Relaxed structures from a DFT study of trisilylamine adsorbed on bare Si0.5Ge0.5(100), with buckled dimers (p(2×2))

They can include metastable forms and reference structures, such as a clean host or a free molecule. Learned potentials proposed many of the starting structures, and made any amorphous part.

A slab (Ge28H25NSi31), relaxed in r2SCAN+rVV10 with the first 32 atoms held:
85
Lattice="11.0667 0 0 0 11.0667 0 0 0 31" pbc="T T F"
H 3.598 0.842 5.015
H 9.121 0.841 5.006
H 4.704 1.916 5.021
H 10.257 1.954 5.036
H 0.807 3.582 5.037
H 6.372 3.599 5.017
H 1.93 4.685 5.029
H 7.483 4.721 5.046
H 9.133 6.326 5.044
H 3.584 6.371 5
H 4.724 7.489 5.036
H 10.237 7.505 5.044
H 0.831 9.102 5.049
H 6.342 9.119 5.042
H 1.928 10.234 5.017
H 7.467 10.225 5.018
Ge 2.767 0 5.959
Ge 8.3 0 5.959
Si 0 2.767 5.959
Ge 5.533 2.767 5.959
Ge 2.767 5.533 5.959
Si 8.3 5.533 5.959
Si 0 8.3 5.959
Si 5.533 8.3 5.959
Si 1.383 1.383 7.343
Ge 6.917 1.383 7.343
Si 4.15 4.15 7.343
Ge 9.683 4.15 7.343
Si 1.383 6.917 7.343
Si 6.917 6.917 7.343
Ge 4.15 9.683 7.343
Ge 9.683 9.683 7.343
Si 2.711 2.829 8.673
Si 0.044 5.528 8.707
Ge 5.545 5.516 8.727
Ge 2.779 8.247 8.739
Si 8.244 8.319 8.689
Si 5.537 11.055 8.716
Ge 0.003 0.036 8.759
Ge 8.341 2.728 8.783
Ge 4.097 1.401 9.977
Ge 9.627 6.896 9.986
Si 1.412 9.671 10.027
Si 6.941 4.131 10.07
Si 1.37 4.163 10.144
Si 9.729 1.399 10.222
Ge 4.188 6.896 10.24
Ge 6.884 9.675 10.174
Si 2.753 11.043 11.333
Ge 5.503 2.777 11.406
Si 8.256 5.538 11.378
Ge 11.049 8.321 11.37
Ge 8.326 0.014 11.613
Si 0.031 2.798 11.556
Ge 2.756 5.488 11.662
Si 5.551 8.289 11.661
Si 1.492 1.377 12.787
Si 4.045 9.732 12.826
Ge 9.609 4.203 12.889
Si 7.041 6.866 12.895
Si 9.653 9.572 12.922
Ge 6.972 1.53 13.005
Ge 1.433 7.091 13.007
Ge 4.179 4.01 13.05
Si 4.854 0.694 13.604
Si 0.622 10.452 13.574
Si 10.376 6.318 13.656
Si 6.183 4.965 14.061
Ge 8.696 7.912 14.428
Ge 2.335 8.945 14.445
Ge 3.122 2.181 14.454
Ge 7.947 3.244 14.541
H 3.902 6.729 14.577
H 5.694 8.234 15.414
Si 4.776 7.114 15.696
N 5.776 5.582 15.888
H 8.489 5.684 16.108
H 3.321 4.664 16.172
H 5.202 3.05 16.458
Si 4.666 4.399 16.713
Si 7.266 5.702 16.921
H 4.077 7.265 16.992
H 7.115 6.958 17.694
H 7.226 4.537 17.834
H 4.694 4.729 18.159

A slab (Ge28H25NSi31), relaxed in r2SCAN+rVV10 with the first 32 atoms held:
85
Lattice="11.0667 0 0 0 11.0667 0 0 0 31" pbc="T T F"
H 3.598 0.842 5.015
H 9.121 0.841 5.006
H 4.704 1.916 5.021
H 10.257 1.954 5.036
H 0.807 3.582 5.037
H 6.372 3.599 5.017
H 1.93 4.685 5.029
H 7.483 4.721 5.046
H 9.133 6.326 5.044
H 3.584 6.371 5
H 4.724 7.489 5.036
H 10.237 7.505 5.044
H 0.831 9.102 5.049
H 6.342 9.119 5.042
H 1.928 10.234 5.017
H 7.467 10.225 5.018
Ge 2.767 0 5.959
Ge 8.3 0 5.959
Si 0 2.767 5.959
Ge 5.533 2.767 5.959
Ge 2.767 5.533 5.959
Si 8.3 5.533 5.959
Si 0 8.3 5.959
Si 5.533 8.3 5.959
Si 1.383 1.383 7.343
Ge 6.917 1.383 7.343
Si 4.15 4.15 7.343
Ge 9.683 4.15 7.343
Si 1.383 6.917 7.343
Si 6.917 6.917 7.343
Ge 4.15 9.683 7.343
Ge 9.683 9.683 7.343
Si 2.714 2.825 8.674
Si 0.04 5.527 8.707
Ge 5.547 5.517 8.727
Ge 2.782 8.249 8.739
Si 8.24 8.322 8.689
Si 5.537 11.052 8.717
Ge 0.003 0.036 8.758
Ge 8.343 2.728 8.782
Ge 4.094 1.39 9.982
Ge 9.615 6.892 9.984
Si 1.415 9.674 10.025
Si 6.943 4.13 10.068
Si 1.369 4.159 10.138
Si 9.727 1.395 10.222
Ge 4.198 6.906 10.24
Ge 6.881 9.675 10.181
Ge 11.048 8.317 11.347
Ge 5.512 2.763 11.395
Si 8.243 5.54 11.389
Si 2.748 11.041 11.352
Ge 8.32 0.017 11.622
Si 0.032 2.79 11.551
Ge 2.764 5.489 11.641
Si 5.552 8.297 11.681
Si 1.49 1.386 12.805
Ge 9.616 4.202 12.872
Si 7.038 6.87 12.928
Si 9.666 9.567 12.907
Si 4.049 9.747 12.856
Ge 6.978 1.543 13.026
Ge 4.191 4.011 13.017
Ge 1.448 7.098 12.972
Si 4.847 0.723 13.63
Si 10.403 6.309 13.623
Si 0.623 10.449 13.579
Si 6.178 4.959 14.069
Ge 8.749 7.892 14.409
Ge 2.326 8.931 14.449
Ge 3.111 2.234 14.467
Ge 7.972 3.27 14.548
H 4.537 7.355 14.636
H 2.97 5.556 15.357
Si 4.096 6.444 15.704
H 5.38 2.701 15.948
N 5.597 5.399 15.906
H 6.541 7.813 16.435
H 8.105 5.883 16.682
Si 5.386 3.862 16.852
Si 6.748 6.422 16.875
H 3.915 7.095 17.022
H 4.115 4.016 17.597
H 6.524 3.788 17.795
H 6.313 6.287 18.288

A slab (Ge28H25NSi31), relaxed in r2SCAN+rVV10 with the first 32 atoms held:
85
Lattice="11.0667 0 0 0 11.0667 0 0 0 31" pbc="T T F"
H 3.598 0.842 5.015
H 9.121 0.841 5.006
H 4.704 1.916 5.021
H 10.257 1.954 5.036
H 0.807 3.582 5.037
H 6.372 3.599 5.017
H 1.93 4.685 5.029
H 7.483 4.721 5.046
H 9.133 6.326 5.044
H 3.584 6.371 5
H 4.724 7.489 5.036
H 10.237 7.505 5.044
H 0.831 9.102 5.049
H 6.342 9.119 5.042
H 1.928 10.234 5.017
H 7.467 10.225 5.018
Ge 2.767 0 5.959
Ge 8.3 0 5.959
Si 0 2.767 5.959
Ge 5.533 2.767 5.959
Ge 2.767 5.533 5.959
Si 8.3 5.533 5.959
Si 0 8.3 5.959
Si 5.533 8.3 5.959
Si 1.383 1.383 7.343
Ge 6.917 1.383 7.343
Si 4.15 4.15 7.343
Ge 9.683 4.15 7.343
Si 1.383 6.917 7.343
Si 6.917 6.917 7.343
Ge 4.15 9.683 7.343
Ge 9.683 9.683 7.343
Si 2.712 2.826 8.672
Si 0.044 5.521 8.702
Ge 5.544 5.522 8.72
Ge 2.771 8.255 8.741
Si 8.243 8.323 8.688
Si 5.54 11.062 8.719
Ge 0.001 0.033 8.761
Ge 8.347 2.72 8.79
Ge 4.109 1.419 9.985
Ge 9.651 6.918 9.974
Si 1.419 9.69 10.039
Si 1.35 4.137 10.139
Si 6.959 4.157 10.054
Si 9.727 1.375 10.243
Ge 4.18 6.894 10.229
Ge 6.889 9.682 10.177
Si 2.77 11.058 11.342
Ge 5.571 2.781 11.398
Si 8.287 5.552 11.361
Ge 0.005 8.317 11.379
Si 0.044 2.752 11.582
Ge 2.738 5.47 11.625
Si 5.534 8.302 11.64
Ge 8.341 11.048 11.659
Si 1.495 1.319 12.845
Si 4.017 9.716 12.818
Ge 9.595 4.167 12.878
Si 7.015 6.882 12.86
Ge 6.939 1.515 12.998
Ge 4.077 3.96 13.041
Ge 1.436 7.05 13.006
Si 9.659 9.505 12.968
Si 6.188 4.833 13.645
Si 0.66 10.343 13.606
Si 10.384 6.26 13.668
Si 4.874 0.599 13.792
Ge 8.675 7.815 14.449
Ge 3.108 2.184 14.546
Ge 7.876 3.289 14.532
Ge 2.398 8.847 14.473
H 5.202 10.823 15.251
H 8.855 0 15.528
H 5.895 7.78 16.206
Si 5.638 0.129 16.707
H 6.096 1.532 16.676
Si 8.552 10.666 16.926
N 6.896 10.107 17.086
Si 6.471 8.435 17.408
H 9.464 9.589 17.364
H 4.396 10.961 17.469
H 8.717 0.796 17.788
H 7.671 7.714 17.88
H 5.427 8.441 18.464

A slab (Ge28H25NSi31), relaxed in r2SCAN+rVV10 with the first 32 atoms held:
85
Lattice="11.0667 0 0 0 11.0667 0 0 0 31" pbc="T T F"
H 3.598 0.842 5.015
H 9.121 0.841 5.006
H 4.704 1.916 5.021
H 10.257 1.954 5.036
H 0.807 3.582 5.037
H 6.372 3.599 5.017
H 1.93 4.685 5.029
H 7.483 4.721 5.046
H 9.133 6.326 5.044
H 3.584 6.371 5
H 4.724 7.489 5.036
H 10.237 7.505 5.044
H 0.831 9.102 5.049
H 6.342 9.119 5.042
H 1.928 10.234 5.017
H 7.467 10.225 5.018
Ge 2.767 0 5.959
Ge 8.3 0 5.959
Si 0 2.767 5.959
Ge 5.533 2.767 5.959
Ge 2.767 5.533 5.959
Si 8.3 5.533 5.959
Si 0 8.3 5.959
Si 5.533 8.3 5.959
Si 1.383 1.383 7.343
Ge 6.917 1.383 7.343
Si 4.15 4.15 7.343
Ge 9.683 4.15 7.343
Si 1.383 6.917 7.343
Si 6.917 6.917 7.343
Ge 4.15 9.683 7.343
Ge 9.683 9.683 7.343
Si 2.715 2.82 8.667
Si 0.038 5.528 8.703
Ge 5.545 5.522 8.721
Ge 2.77 8.257 8.739
Si 8.236 8.329 8.689
Si 5.544 11.056 8.716
Ge 0.007 0.03 8.768
Ge 8.344 2.723 8.789
Ge 4.11 1.408 9.974
Ge 9.641 6.925 9.976
Si 1.353 4.137 10.124
Si 6.951 4.151 10.06
Si 1.428 9.686 10.053
Si 9.715 1.369 10.239
Ge 4.189 6.909 10.225
Ge 6.886 9.683 10.191
Si 2.813 11.033 11.348
Ge 5.574 2.749 11.381
Si 8.282 5.549 11.362
Ge 11.063 8.323 11.388
Si 0.031 2.765 11.556
Ge 2.726 5.492 11.6
Ge 8.321 0 11.677
Si 5.528 8.306 11.665
Si 1.452 1.282 12.775
Ge 9.598 4.169 12.87
Si 7.035 6.898 12.875
Si 4.044 9.735 12.88
Ge 6.874 1.495 13.019
Ge 4.148 4.038 12.97
Ge 1.421 7.04 13.002
Si 9.634 9.51 12.983
Si 0.646 10.313 13.605
Si 6.263 4.842 13.67
Si 10.375 6.26 13.664
Si 5.047 0.386 14.152
Ge 3.255 2.09 14.175
Ge 7.909 3.255 14.518
Ge 8.682 7.816 14.491
Ge 2.37 8.828 14.463
H 5.521 8.383 15.233
N 5.431 10.971 15.785
H 0.959 3.286 16.016
Si 2.342 2.792 16.256
Si 5.451 9.33 16.375
H 5.474 2.432 16.478
H 3.151 3.884 16.852
Si 5.924 1.099 16.955
H 7.393 1.113 17.15
H 2.287 1.647 17.202
H 4.26 9.027 17.205
H 6.659 9.173 17.227
H 5.275 0.793 18.257

A slab (Ge28H25NSi31), relaxed in r2SCAN+rVV10 with the first 32 atoms held:
85
Lattice="11.0667 0 0 0 11.0667 0 0 0 31" pbc="T T F"
H 3.598 0.842 5.015
H 9.121 0.841 5.006
H 4.704 1.916 5.021
H 10.257 1.954 5.036
H 0.807 3.582 5.037
H 6.372 3.599 5.017
H 1.93 4.685 5.029
H 7.483 4.721 5.046
H 9.133 6.326 5.044
H 3.584 6.371 5
H 4.724 7.489 5.036
H 10.237 7.505 5.044
H 0.831 9.102 5.049
H 6.342 9.119 5.042
H 1.928 10.234 5.017
H 7.467 10.225 5.018
Ge 2.767 0 5.959
Ge 8.3 0 5.959
Si 0 2.767 5.959
Ge 5.533 2.767 5.959
Ge 2.767 5.533 5.959
Si 8.3 5.533 5.959
Si 0 8.3 5.959
Si 5.533 8.3 5.959
Si 1.383 1.383 7.343
Ge 6.917 1.383 7.343
Si 4.15 4.15 7.343
Ge 9.683 4.15 7.343
Si 1.383 6.917 7.343
Si 6.917 6.917 7.343
Ge 4.15 9.683 7.343
Ge 9.683 9.683 7.343
Si 2.705 2.829 8.674
Si 0.048 5.518 8.7
Ge 5.546 5.516 8.727
Ge 2.768 8.259 8.741
Si 8.245 8.316 8.681
Si 5.536 11.064 8.719
Ge 0.008 0.037 8.762
Ge 8.349 2.72 8.787
Ge 4.094 1.413 9.984
Ge 9.653 6.914 9.964
Si 1.418 9.691 10.049
Si 6.966 4.149 10.063
Si 9.737 1.389 10.238
Si 1.349 4.14 10.152
Ge 4.168 6.889 10.228
Ge 6.888 9.672 10.163
Ge 5.547 2.778 11.4
Si 8.328 5.521 11.355
Ge 0.02 8.295 11.355
Si 2.771 11.059 11.369
Si 0.025 2.773 11.603
Ge 2.713 5.499 11.644
Si 5.529 8.301 11.628
Ge 8.336 11.051 11.622
Si 6.988 6.83 12.81
Si 1.502 1.356 12.856
Ge 9.607 4.213 12.913
Si 9.722 9.561 12.904
Si 4.036 9.7 12.859
Ge 6.952 1.48 13.006
Ge 4.073 3.988 13.042
Ge 1.342 7.054 12.983
Si 4.839 0.658 13.649
Si 0.719 10.37 13.612
Si 6.206 4.782 13.666
Si 10.599 6.017 14.181
Ge 8.802 7.715 14.152
Ge 3.139 2.192 14.529
Ge 7.896 3.236 14.515
Ge 2.379 8.815 14.464
H 2.552 5.445 15.255
N 11.037 5.603 15.818
H 7.402 9.934 15.947
Si 7.931 8.565 16.196
Si 1.616 5.588 16.397
H 8.52 5.618 16.571
H 6.824 7.702 16.679
Si 9.858 5.166 17.026
H 1.943 6.821 17.154
H 8.989 8.64 17.235
H 9.833 3.706 17.278
H 1.763 4.426 17.311
H 10.204 5.857 18.297
